Relaxed structures from a DFT study of interstitial Au at the intrinsic stacking fault on (111) in Si (Fd-3m)

They can include metastable forms, forms that only their symmetry keeps from distorting, and reference structures, such as a clean host or a free molecule. Many lattices were held, and may come from another functional. Learned potentials proposed many of the starting structures, and made any amorphous part.

A periodic cell with the fault and a point defect at one site (1 Au and 192 Si atoms, charge +1), relaxed in r2SCAN:
193
Lattice="11.54 -6.6626 0 0 13.3252 0 0 0 25.1684" pbc="T T T"
Au 3.765 2.173 0.81
Si 9.614 -3.327 2.338
Si 0 0 2.336
Si 7.705 0 2.337
Si 11.538 0.007 2.338
Si 9.626 3.337 2.338
Si 3.853 6.673 2.337
Si 7.702 6.668 2.338
Si 1.925 9.99 2.338
Si 5.774 9.989 2.338
Si 3.858 -0.049 2.371
Si 1.886 3.366 2.371
Si 5.808 3.354 2.378
Si 11.527 -4.45 3.13
Si 7.697 -4.441 3.128
Si 5.801 -1.121 3.134
Si 9.624 -1.11 3.129
Si 7.717 2.213 3.134
Si 1.929 5.584 3.134
Si 5.775 5.578 3.134
Si 9.619 5.554 3.128
Si 0.002 8.887 3.128
Si 3.85 8.89 3.129
Si 1.909 12.208 3.131
Si 3.861 2.23 3.284
Si 7.695 -4.441 5.483
Si 11.536 -4.438 5.486
Si 5.775 -1.115 5.488
Si 9.617 -1.109 5.483
Si 7.701 2.224 5.488
Si 1.921 5.559 5.488
Si 5.776 5.558 5.488
Si 9.62 5.555 5.483
Si 0.001 8.885 5.483
Si 3.848 8.884 5.483
Si 1.924 12.21 5.486
Si 3.845 2.22 5.611
Si 9.616 -5.552 6.269
Si 3.849 -2.222 6.268
Si 7.699 -2.222 6.271
Si 1.901 1.098 6.29
Si 5.793 1.099 6.289
Si 9.621 1.11 6.27
Si 0 4.445 6.268
Si 7.698 4.445 6.268
Si 3.848 4.468 6.289
Si 1.925 7.779 6.271
Si 5.772 7.778 6.27
Si 0 11.104 6.269
Si 9.617 -5.551 8.622
Si 3.848 -2.221 8.621
Si 7.696 -2.221 8.623
Si 1.917 1.107 8.639
Si 5.778 1.108 8.638
Si 9.619 1.111 8.623
Si 0.001 4.443 8.621
Si 7.696 4.444 8.621
Si 3.848 4.45 8.638
Si 1.924 7.776 8.623
Si 5.771 7.775 8.623
Si 0 11.104 8.622
Si 5.772 -3.329 9.408
Si 9.619 -3.331 9.408
Si 3.848 -0.002 9.41
Si 7.701 -0.003 9.415
Si 1.922 3.333 9.41
Si 5.774 3.334 9.41
Si 9.618 3.332 9.407
Si 0.002 6.664 9.408
Si 3.848 6.671 9.415
Si 7.694 6.664 9.407
Si 11.534 6.66 9.416
Si 1.924 9.996 9.408
Si 5.771 -3.33 11.778
Si 9.618 -3.331 11.778
Si 3.847 0 11.779
Si 7.696 -0.001 11.783
Si 1.923 3.332 11.779
Si 5.772 3.333 11.779
Si 9.618 3.332 11.778
Si 0.001 6.663 11.778
Si 3.848 6.666 11.783
Si 7.694 6.663 11.778
Si 11.538 6.662 11.783
Si 1.924 9.995 11.778
Si 9.616 -5.551 12.568
Si 3.847 -2.221 12.567
Si 7.694 -2.222 12.567
Si 1.923 1.111 12.566
Si 5.771 1.111 12.566
Si 9.619 1.111 12.568
Si 0 4.443 12.567
Si 3.847 4.442 12.566
Si 7.695 4.443 12.567
Si 1.923 7.775 12.567
Si 5.772 7.774 12.568
Si 0 11.103 12.568
Si 9.617 -5.552 14.937
Si 3.847 -2.222 14.937
Si 7.693 -2.221 14.937
Si 1.924 1.111 14.936
Si 5.769 1.111 14.935
Si 9.617 1.111 14.937
Si 0 4.442 14.937
Si 3.847 4.441 14.935
Si 7.695 4.442 14.937
Si 1.923 7.773 14.937
Si 5.771 7.773 14.937
Si 0.001 11.104 14.937
Si 5.771 -3.332 15.722
Si 9.616 -3.331 15.721
Si 0.001 0 15.72
Si 3.847 0 15.721
Si 7.692 0.001 15.718
Si 1.923 3.332 15.721
Si 5.771 3.332 15.72
Si 9.618 3.332 15.722
Si 0 6.663 15.722
Si 3.847 6.661 15.718
Si 7.694 6.663 15.722
Si 1.924 9.993 15.721
Si 9.614 -3.331 18.072
Si 0 0 18.071
Si 3.846 -0.002 18.073
Si 7.689 0.001 18.069
Si 11.538 0.001 18.073
Si 1.922 3.331 18.073
Si 5.771 3.332 18.071
Si 9.618 3.332 18.073
Si 3.846 6.659 18.069
Si 7.694 6.663 18.073
Si 1.923 9.991 18.072
Si 5.77 9.991 18.073
Si 9.611 -1.108 18.848
Si 3.847 2.221 18.849
Si 3.846 8.878 18.848
Si 7.693 -4.442 18.857
Si 11.538 -4.441 18.851
Si 5.769 -1.113 18.852
Si 7.695 2.221 18.851
Si 1.921 5.552 18.852
Si 5.771 5.553 18.851
Si 9.618 5.553 18.852
Si 0 8.883 18.857
Si 1.923 12.212 18.851
Si 7.693 -4.442 21.211
Si 11.533 -4.442 21.204
Si 5.771 -1.116 21.205
Si 9.604 -1.104 21.199
Si 3.849 2.222 21.202
Si 7.698 2.221 21.204
Si 1.919 5.556 21.205
Si 5.773 5.556 21.204
Si 9.622 5.555 21.205
Si -0.001 8.883 21.211
Si 3.846 8.87 21.199
Si 1.919 12.209 21.204
Si 7.692 -2.223 21.995
Si 11.527 -2.216 21.969
Si 1.925 1.111 21.967
Si 5.772 1.109 21.973
Si 9.617 1.112 21.995
Si 3.847 4.444 21.973
Si 7.697 4.444 21.978
Si 11.539 4.441 21.996
Si 1.921 7.773 21.995
Si 5.771 7.773 21.995
Si 9.615 7.772 21.996
Si 3.845 11.091 21.969
Si 7.68 -2.221 24.35
Si 11.435 -2.17 24.315
Si 1.887 1.089 24.313
Si 5.804 1.079 24.322
Si 3.836 4.487 24.322
Si 7.755 4.477 24.328
Si 1.916 7.762 24.35
Si 3.838 10.988 24.315
Si 9.618 -5.55 24.351
Si 9.613 1.121 24.35
Si 5.777 7.765 24.35
Si 0.002 11.105 24.35
Si 3.858 -0.142 25.086
Si 1.806 3.412 25.086
Si 5.843 3.374 25.114
Si 9.585 -3.339 25.152
Si 7.712 -0.009 25.153
Si 11.528 0.019 25.151
Si 9.63 3.331 25.151
Si 3.848 6.683 25.153
Si 7.699 6.675 25.151
Si 11.528 6.656 25.153
Si 1.9 9.97 25.152
Si 5.781 9.974 25.151

A periodic cell with the fault and a point defect at one site (1 Au and 192 Si atoms, charge +1), relaxed in r2SCAN:
193
Lattice="11.54 -6.6626 0 0 13.3252 0 0 0 25.1684" pbc="T T T"
Au 2.896 1.673 1.153
Si 5.789 -3.338 2.335
Si 9.601 -3.325 2.342
Si 0.04 0.023 2.322
Si 7.747 0.027 2.324
Si 9.634 3.352 2.333
Si 0.004 6.682 2.335
Si 3.897 6.695 2.324
Si 7.72 6.667 2.333
Si 1.921 9.977 2.343
Si 3.936 -0.137 2.431
Si 5.804 3.351 2.36
Si 1.849 3.476 2.432
Si 11.518 -4.42 3.148
Si 9.641 -1.108 3.131
Si 7.724 2.238 3.133
Si 11.536 2.228 3.133
Si 5.801 5.57 3.133
Si 9.65 5.571 3.119
Si 3.861 8.903 3.131
Si 7.697 8.876 3.133
Si 1.932 12.185 3.148
Si 5.893 -1.138 3.155
Si 1.961 5.672 3.155
Si 3.931 2.269 3.289
Si 11.525 -4.437 5.5
Si 5.789 -1.114 5.505
Si 9.619 -1.108 5.486
Si 7.698 2.227 5.488
Si 11.536 2.221 5.488
Si 1.929 5.57 5.505
Si 5.777 5.554 5.488
Si 9.626 5.558 5.478
Si 3.85 8.885 5.486
Si 7.691 8.88 5.488
Si 1.92 12.2 5.5
Si 3.828 2.21 5.601
Si 3.855 -2.222 6.271
Si 7.707 -2.228 6.282
Si 1.89 1.092 6.292
Si 5.788 1.106 6.29
Si 9.616 1.11 6.273
Si 0.003 4.45 6.271
Si 7.703 4.447 6.267
Si 11.535 4.437 6.278
Si 3.851 4.459 6.29
Si 1.924 7.788 6.282
Si 5.769 7.773 6.273
Si 9.61 7.771 6.278
Si 9.614 -5.552 8.628
Si 3.85 -2.22 8.624
Si 7.699 -2.223 8.632
Si 1.914 1.106 8.64
Si 5.778 1.109 8.638
Si 9.617 1.111 8.625
Si 0.002 4.446 8.624
Si 7.698 4.446 8.62
Si 11.538 4.441 8.628
Si 3.849 4.45 8.638
Si 1.924 7.78 8.631
Si 5.769 7.774 8.625
Si 5.773 -3.331 9.411
Si 9.622 -3.331 9.413
Si 3.847 0 9.41
Si 7.7 -0.002 9.417
Si 1.923 3.333 9.41
Si 5.775 3.335 9.41
Si 9.616 3.331 9.411
Si 0.001 6.666 9.41
Si 3.847 6.671 9.417
Si 7.692 6.664 9.411
Si 11.532 6.659 9.419
Si 1.925 10 9.413
Si 5.769 -3.332 11.78
Si 9.617 -3.33 11.782
Si 3.844 -0.001 11.78
Si 7.693 0 11.784
Si 11.537 0.002 11.78
Si 1.921 3.331 11.78
Si 5.771 3.333 11.779
Si 9.615 3.331 11.78
Si 3.845 6.665 11.784
Si 7.691 6.664 11.78
Si 11.536 6.662 11.785
Si 1.923 9.996 11.782
Si 9.614 -5.551 12.569
Si 3.846 -2.221 12.569
Si 7.692 -2.222 12.568
Si 1.921 1.11 12.569
Si 5.767 1.111 12.566
Si 9.615 1.111 12.57
Si -0.001 4.444 12.569
Si 3.845 4.441 12.566
Si 7.693 4.443 12.567
Si 11.538 4.441 12.569
Si 1.92 7.774 12.568
Si 5.768 7.773 12.57
Si 9.613 -5.552 14.937
Si 7.689 -2.221 14.936
Si 11.537 -2.22 14.938
Si 1.92 1.11 14.939
Si 5.766 1.111 14.935
Si 9.613 1.11 14.939
Si 3.844 4.44 14.935
Si 7.693 4.443 14.935
Si 11.538 4.44 14.937
Si 1.92 7.771 14.936
Si 5.767 7.772 14.939
Si 3.845 11.103 14.938
Si 9.612 -3.33 15.717
Si 3.844 -0.001 15.721
Si 7.688 0 15.72
Si 11.536 0 15.723
Si 1.92 3.331 15.721
Si 5.77 3.333 15.715
Si 9.615 3.332 15.722
Si 3.843 6.66 15.72
Si 7.692 6.663 15.721
Si 11.536 6.661 15.721
Si 1.921 9.991 15.718
Si 5.768 9.992 15.723
Si 9.608 -3.329 18.066
Si 3.844 -0.002 18.073
Si 7.685 0 18.07
Si 11.535 -0.001 18.074
Si 1.92 3.331 18.073
Si 5.775 3.334 18.064
Si 9.616 3.33 18.072
Si 3.842 6.656 18.07
Si 7.692 6.663 18.072
Si 11.533 6.659 18.073
Si 1.921 9.986 18.066
Si 5.766 9.99 18.074
Si 11.53 -4.441 18.84
Si 9.608 -1.109 18.847
Si 3.853 2.225 18.839
Si 7.693 2.221 18.85
Si 5.77 5.553 18.85
Si 3.843 8.875 18.847
Si 1.919 12.206 18.84
Si 5.765 -1.115 18.855
Si 11.538 2.219 18.854
Si 9.61 5.549 18.858
Si 1.917 5.551 18.855
Si 7.691 8.883 18.854
Si 7.694 -4.441 21.207
Si 11.524 -4.437 21.191
Si 5.767 -1.118 21.21
Si 9.603 -1.104 21.198
Si 3.88 2.24 21.188
Si 7.701 2.223 21.202
Si 9.608 5.547 21.214
Si 1.916 5.553 21.21
Si 5.776 5.557 21.202
Si 0.001 8.883 21.207
Si 3.846 8.868 21.198
Si 1.919 12.198 21.191
Si 1.943 1.121 21.881
Si 7.691 -2.223 21.995
Si 11.522 -2.217 21.976
Si 5.785 1.106 21.981
Si 9.619 1.113 21.993
Si 7.685 4.436 22.002
Si 11.533 4.44 21.993
Si 3.851 4.457 21.98
Si 1.92 7.772 21.995
Si 5.774 7.774 21.993
Si 9.612 7.767 21.993
Si 3.841 11.086 21.976
Si 1.843 1.065 24.195
Si 7.671 -2.224 24.349
Si 11.418 -2.192 24.325
Si 5.796 1.089 24.332
Si 9.615 1.118 24.347
Si 11.512 4.426 24.347
Si 3.842 4.474 24.331
Si 1.91 7.754 24.35
Si 5.777 7.767 24.347
Si 9.589 7.756 24.347
Si 3.81 10.984 24.325
Si 7.663 4.423 24.361
Si 3.924 -0.145 25.048
Si 1.837 3.47 25.046
Si 7.712 -0.007 25.138
Si 11.523 0.007 25.147
Si 9.593 3.327 25.147
Si 7.679 6.643 25.147
Si 11.51 6.645 25.122
Si 3.851 6.681 25.138
Si 5.768 9.975 25.146
Si 9.565 -3.358 25.156
Si 5.733 3.309 25.158
Si 1.875 9.962 25.157

A periodic cell with the fault and a point defect at one site (1 Au and 192 Si atoms, charge +1), relaxed in r2SCAN:
193
Lattice="11.54 -6.6626 0 0 13.3252 0 0 0 25.1684" pbc="T T T"
Si 9.613 -3.329 2.323
Si 3.847 -0.029 2.299
Si 7.696 -0.001 2.325
Si 11.537 0.002 2.323
Si 1.898 3.346 2.299
Si 5.794 3.346 2.299
Si 9.62 3.334 2.322
Si 3.847 6.666 2.325
Si 7.696 6.665 2.323
Si 11.538 6.662 2.325
Si 1.923 9.991 2.323
Si 5.77 9.991 2.323
Si 3.846 2.22 2.965
Si 7.693 -4.441 3.11
Si 11.534 -4.442 3.106
Si 5.775 -1.114 3.107
Si 9.618 -1.111 3.111
Si 7.7 2.221 3.106
Si 1.922 5.559 3.106
Si 5.772 5.558 3.106
Si 9.616 5.552 3.111
Si 0 8.884 3.11
Si 3.847 8.886 3.111
Si 1.919 12.211 3.106
Si 3.852 2.227 5.286
Si 7.693 -4.44 5.465
Si 11.519 -4.426 5.461
Si 5.77 -1.131 5.462
Si 9.615 -1.108 5.466
Si 7.717 2.237 5.461
Si 1.905 5.564 5.462
Si 5.794 5.566 5.461
Si 9.621 5.555 5.465
Si 0.001 8.884 5.465
Si 3.848 8.882 5.466
Si 1.926 12.192 5.462
Si 1.881 1.088 6.216
Si 5.811 1.093 6.214
Si 3.851 4.485 6.213
Si 7.699 -2.224 6.255
Si 11.536 -2.215 6.259
Si 9.624 1.109 6.255
Si 7.701 4.448 6.258
Si 11.536 4.438 6.255
Si 1.924 7.781 6.255
Si 5.772 7.781 6.255
Si 9.611 7.772 6.255
Si 3.849 11.099 6.259
Au 3.816 2.188 7.74
Si 7.699 -2.243 8.609
Si 11.524 -2.211 8.609
Si 9.634 1.112 8.609
Si 11.531 4.417 8.609
Si 7.71 4.452 8.609
Si 1.909 7.787 8.609
Si 5.779 7.787 8.609
Si 9.591 7.777 8.609
Si 3.846 11.087 8.609
Si 1.808 1.046 8.674
Si 5.867 1.06 8.663
Si 3.849 4.543 8.659
Si 5.773 -3.328 9.414
Si 9.619 -3.339 9.414
Si 7.771 -0.049 9.441
Si 1.883 3.348 9.449
Si 9.613 3.321 9.415
Si 5.809 3.352 9.446
Si 11.446 6.607 9.446
Si 0.006 6.664 9.414
Si 3.844 6.748 9.439
Si 7.683 6.665 9.414
Si 1.919 9.998 9.414
Si 3.843 -0.043 9.451
Si 5.771 -3.329 11.785
Si 9.618 -3.333 11.785
Si 3.847 0.003 11.814
Si 7.703 -0.006 11.805
Si 1.925 3.331 11.813
Si 5.77 3.332 11.811
Si 9.615 3.329 11.786
Si 0.002 6.663 11.785
Si 3.846 6.673 11.804
Si 7.69 6.663 11.785
Si 11.528 6.656 11.809
Si 1.922 9.996 11.785
Si 7.695 -2.228 12.583
Si 11.536 -2.218 12.582
Si 1.917 1.107 12.585
Si 5.775 1.109 12.585
Si 9.623 1.111 12.583
Si 3.847 4.447 12.585
Si 7.698 4.445 12.583
Si 11.537 4.433 12.585
Si 1.918 7.778 12.583
Si 5.773 7.778 12.583
Si 9.608 7.775 12.585
Si 3.847 11.1 12.582
Si 9.614 -5.551 14.954
Si 7.693 -2.223 14.953
Si 11.538 -2.22 14.953
Si 1.92 1.109 14.955
Si 5.772 1.109 14.955
Si 9.618 1.111 14.953
Si 3.847 4.444 14.955
Si 7.695 4.443 14.953
Si 1.922 7.774 14.953
Si 5.771 7.774 14.953
Si 0 11.102 14.954
Si 3.847 11.102 14.953
Si 5.77 -3.331 15.738
Si 9.616 -3.331 15.739
Si 3.847 -0.001 15.735
Si 7.695 -0.001 15.736
Si 1.922 3.332 15.736
Si 5.772 3.332 15.736
Si 9.617 3.331 15.739
Si 0 6.663 15.738
Si 3.846 6.665 15.736
Si 7.693 6.663 15.739
Si 11.537 6.661 15.737
Si 1.923 9.994 15.739
Si 5.77 -3.332 18.09
Si 9.616 -3.331 18.09
Si 0 0 18.088
Si 3.846 0 18.088
Si 7.693 0 18.087
Si 1.923 3.331 18.088
Si 5.77 3.331 18.088
Si 9.617 3.331 18.09
Si -0.001 6.663 18.09
Si 3.846 6.663 18.087
Si 7.693 6.663 18.09
Si 1.923 9.993 18.09
Si 7.693 -4.442 18.87
Si 1.923 -1.11 18.867
Si 5.77 -1.11 18.867
Si 9.616 -1.11 18.868
Si 0 2.221 18.867
Si 3.847 2.221 18.868
Si 7.693 2.221 18.868
Si 1.923 5.553 18.867
Si 5.77 5.553 18.868
Si 9.617 5.553 18.868
Si 0 8.884 18.87
Si 3.847 8.882 18.868
Si 7.693 -4.442 21.223
Si 1.923 -1.111 21.22
Si 5.77 -1.111 21.22
Si 9.614 -1.109 21.219
Si -0.001 2.221 21.22
Si 3.846 2.221 21.221
Si 7.694 2.221 21.22
Si 1.923 5.553 21.22
Si 5.77 5.553 21.22
Si 9.619 5.554 21.219
Si 0 8.884 21.223
Si 3.847 8.88 21.219
Si 9.617 -5.552 22.003
Si 7.693 -2.22 22.003
Si 11.537 -2.219 21.996
Si 1.922 1.11 22
Si 5.771 1.11 22
Si 9.616 1.111 22.003
Si 3.847 4.443 22
Si 7.696 4.444 21.996
Si 1.923 7.773 22.003
Si 5.77 7.773 22.003
Si 0.001 11.105 22.003
Si 3.847 11.101 21.996
Si 11.532 -2.216 24.346
Si 7.701 4.446 24.347
Si 3.847 11.095 24.346
Si 9.617 -5.551 24.356
Si 7.692 -2.22 24.356
Si 1.921 1.109 24.353
Si 5.772 1.109 24.353
Si 9.616 1.112 24.356
Si 3.846 4.445 24.353
Si 1.923 7.772 24.356
Si 5.771 7.772 24.357
Si 0.001 11.105 24.356
Si 5.77 -3.332 25.137
Si 9.615 -3.33 25.137
Si -0.001 0 25.139
Si 3.847 -0.009 25.118
Si 7.694 0 25.139
Si 11.539 0.001 25.137
Si 1.915 3.337 25.118
Si 5.778 3.336 25.118
Si 9.618 3.332 25.137
Si 3.847 6.664 25.139
Si 7.695 6.664 25.137
Si 1.923 9.993 25.137

A periodic cell with the fault and a point defect at one site (1 Au and 192 Si atoms, charge +1), relaxed in r2SCAN:
193
Lattice="11.54 -6.6626 0 0 13.3252 0 0 0 25.1684" pbc="T T T"
Si 5.77 -3.33 2.329
Si 9.618 -3.331 2.329
Si 0.002 0.001 2.328
Si 3.847 0.002 2.333
Si 7.692 0.001 2.328
Si 1.925 3.331 2.332
Si 5.769 3.331 2.332
Si 9.615 3.331 2.329
Si 0.001 6.662 2.329
Si 3.847 6.661 2.328
Si 7.693 6.662 2.329
Si 1.924 9.996 2.329
Si 7.694 -4.441 3.104
Si 1.924 -1.108 3.113
Si 5.77 -1.108 3.113
Si 9.615 -1.109 3.106
Si 0.002 2.22 3.113
Si 3.847 2.221 3.118
Si 7.692 2.22 3.113
Si 1.925 5.552 3.113
Si 5.769 5.552 3.113
Si 9.619 5.554 3.106
Si 0 8.884 3.104
Si 3.847 8.881 3.106
Si 7.693 -4.441 5.455
Si 1.923 -1.109 5.468
Si 5.77 -1.109 5.468
Si 9.611 -1.107 5.458
Si 0.001 2.221 5.468
Si 3.846 2.221 5.473
Si 7.692 2.221 5.468
Si 1.924 5.552 5.468
Si 5.769 5.552 5.468
Si 9.621 5.555 5.458
Si 0 8.884 5.455
Si 3.846 8.878 5.458
Si 9.614 -5.55 6.241
Si 7.693 -2.224 6.242
Si 11.533 -2.217 6.235
Si 9.619 1.113 6.241
Si 7.7 4.446 6.234
Si 1.92 7.775 6.241
Si 5.773 7.775 6.241
Si 0 11.101 6.242
Si 3.846 11.097 6.235
Si 1.925 1.112 6.258
Si 5.769 1.111 6.258
Si 3.846 4.441 6.258
Si 9.607 -5.546 8.593
Si 7.691 -2.231 8.593
Si 11.518 -2.209 8.583
Si 1.922 1.111 8.617
Si 5.767 1.11 8.616
Si 9.623 1.116 8.593
Si 3.845 4.441 8.616
Si 7.712 4.453 8.582
Si 1.913 7.777 8.593
Si 5.777 7.777 8.593
Si -0.001 11.094 8.593
Si 3.845 11.08 8.583
Si 9.614 -3.33 9.393
Si 3.845 -0.033 9.376
Si 7.703 -0.006 9.358
Si 11.537 0.001 9.393
Si 1.893 3.348 9.376
Si 5.797 3.347 9.375
Si 9.617 3.332 9.393
Si 3.845 6.675 9.358
Si 7.693 6.664 9.393
Si 11.527 6.656 9.357
Si 1.922 9.992 9.393
Si 5.769 9.992 9.393
Si 3.846 -0.187 11.735
Si 7.782 -0.05 11.715
Si 1.762 3.426 11.735
Si 5.927 3.423 11.733
Si 11.451 6.612 11.714
Si 3.847 6.765 11.715
Si 5.781 -3.338 11.766
Si 9.599 -3.339 11.766
Si 11.539 0.013 11.766
Si 9.628 3.325 11.766
Si 7.693 6.677 11.766
Si 1.907 9.984 11.766
Au 3.845 2.221 12.172
Si 7.691 -2.235 12.574
Si 11.448 -2.172 12.625
Si 1.762 1.017 12.606
Si 5.928 1.014 12.605
Si 9.631 1.118 12.574
Si 11.537 4.427 12.574
Si 7.778 4.491 12.625
Si 3.842 4.628 12.604
Si 1.91 7.779 12.574
Si 5.783 7.782 12.574
Si 9.601 7.779 12.574
Si 3.843 11 12.625
Si 7.693 -2.222 14.947
Si 9.617 1.109 14.947
Si 11.537 4.44 14.947
Si 1.922 7.774 14.947
Si 5.769 7.774 14.947
Si 9.613 7.772 14.947
Si 11.527 -2.215 14.982
Si 1.893 1.093 14.965
Si 5.797 1.093 14.964
Si 7.703 4.448 14.982
Si 3.845 4.474 14.964
Si 3.845 11.091 14.982
Si 5.778 -3.336 15.747
Si 9.607 -3.337 15.747
Si 3.845 0 15.723
Si 1.923 3.33 15.723
Si 5.768 3.33 15.723
Si 9.623 3.325 15.747
Si 0 6.672 15.747
Si 7.691 6.672 15.747
Si 1.913 9.989 15.747
Si 7.712 -0.012 15.757
Si 3.845 6.685 15.757
Si 11.518 6.651 15.757
Si 5.773 -3.333 18.099
Si 9.613 -3.334 18.099
Si 3.846 0.001 18.082
Si 7.699 -0.004 18.105
Si 1.924 3.33 18.082
Si 5.768 3.33 18.082
Si 9.619 3.329 18.098
Si 0 6.666 18.099
Si 3.846 6.67 18.105
Si 7.692 6.666 18.098
Si 11.533 6.659 18.105
Si 1.919 9.992 18.099
Si 7.693 -4.442 18.885
Si 1.924 -1.11 18.872
Si 5.768 -1.11 18.872
Si 9.621 -1.113 18.882
Si 0 2.221 18.872
Si 3.846 2.22 18.866
Si 7.692 2.221 18.872
Si 9.611 5.549 18.882
Si 1.923 5.551 18.872
Si 5.769 5.551 18.872
Si -0.001 8.883 18.885
Si 3.846 8.889 18.882
Si 7.693 -4.442 21.236
Si 1.925 -1.11 21.227
Si 5.769 -1.11 21.227
Si 9.619 -1.112 21.234
Si 0.002 2.222 21.227
Si 3.847 2.221 21.222
Si 7.692 2.222 21.227
Si 1.924 5.55 21.227
Si 5.77 5.55 21.227
Si 9.615 5.551 21.234
Si 0 8.883 21.236
Si 3.847 8.886 21.234
Si 9.618 -5.552 22.011
Si 3.847 -2.219 22.012
Si 7.693 -2.22 22.011
Si 1.925 1.111 22.008
Si 5.769 1.111 22.008
Si 9.615 1.111 22.011
Si 0.002 4.441 22.012
Si 3.847 4.44 22.008
Si 7.691 4.441 22.012
Si 1.924 7.772 22.011
Si 5.77 7.771 22.011
Si 0.001 11.106 22.011
Si 9.618 -5.552 24.364
Si 3.847 -2.219 24.365
Si 7.693 -2.22 24.364
Si 1.925 1.111 24.362
Si 5.769 1.111 24.362
Si 9.616 1.11 24.364
Si 0.002 4.441 24.365
Si 3.847 4.44 24.362
Si 7.692 4.441 24.365
Si 1.924 7.773 24.364
Si 5.77 7.773 24.364
Si 0.001 11.105 24.364
Si 5.77 -3.33 25.144
Si 9.618 -3.331 25.144
Si 0.002 0.001 25.143
Si 3.847 0.002 25.147
Si 7.692 0.001 25.143
Si 1.925 3.331 25.147
Si 5.769 3.331 25.146
Si 9.616 3.332 25.144
Si 0.001 6.662 25.144
Si 3.847 6.661 25.143
Si 7.694 6.662 25.144
Si 1.924 9.995 25.144
